Relaxed point defects in Co2AlSc (Fm-3m)

Each is one defect in a periodic cell, named by the atoms that it adds and removes. Nearby atoms may have rearranged, and its site needn't be the most stable one. Unless it was free, the lattice is the bulk crystal's, which may come from another functional.

One Al vacancy (Al15Co32Sc16, net moment 4.2 μB), relaxed in r2SCAN:
63
Lattice="5.9654 -5.9654 5.9108 5.9654 5.9654 5.9108 -5.9654 5.9654 5.9108" pbc="T T T"
Co 1.511 1.511 1.5
Sc 2.977 -2.969 2.969
Sc 0.018 0.018 2.991
Al 2.984 0.014 2.969
Sc -2.969 2.977 2.969
Al 0.014 2.984 2.969
Sc 3.068 3.068 3.053
Co 1.495 -1.49 4.444
Co 4.476 -1.492 4.436
Co -1.49 1.495 4.444
Co 1.506 1.507 4.443
Co 4.474 1.452 4.433
Co -1.492 4.476 4.436
Co 1.452 4.474 4.433
Al 0.004 0.004 5.929
Sc 2.981 -0.014 5.924
Al 5.967 0.021 5.914
Sc -0.014 2.981 5.924
Al 0.021 5.967 5.914
Al 2.904 2.904 5.977
Co 7.409 1.551 7.344
Co 1.551 7.41 7.344
Co 4.474 -1.493 7.398
Co 7.47 -1.496 7.405
Co 1.447 1.447 7.445
Co 4.479 1.52 7.377
Co -1.493 4.475 7.398
Co 1.52 4.479 7.377
Co 4.52 4.52 7.418
Co 7.417 4.509 7.351
Co 4.509 7.417 7.351
Co -1.496 7.47 7.405
Al 8.866 0.067 8.794
Al 0.067 8.866 8.794
Al 2.98 0.006 8.868
Sc 5.952 0.012 8.861
Al 0.006 2.981 8.868
Sc 2.979 2.979 8.898
Al 5.975 2.985 8.864
Sc 0.012 5.952 8.861
Al 2.985 5.975 8.864
Co 4.477 1.496 10.345
Co 1.496 4.477 10.345
Co 4.477 4.477 10.349
Co 1.499 -1.433 10.391
Co 1.434 1.435 10.378
Co -1.433 1.499 10.391
Co 7.481 1.472 10.351
Co 1.472 7.481 10.351
Sc 9.061 -0.107 11.711
Sc -0.108 9.061 11.711
Co 0.04 0.04 11.84
Sc 3.013 0.016 11.832
Sc 0.016 3.013 11.832
Al 2.987 2.987 11.833
Sc 5.976 2.972 11.806
Al 8.947 2.975 11.825
Sc 2.972 5.976 11.806
Al 2.975 8.948 11.825
Co 4.467 4.467 13.255
Co 7.443 4.475 13.323
Co 4.475 7.444 13.323
Sc 5.858 5.858 14.856
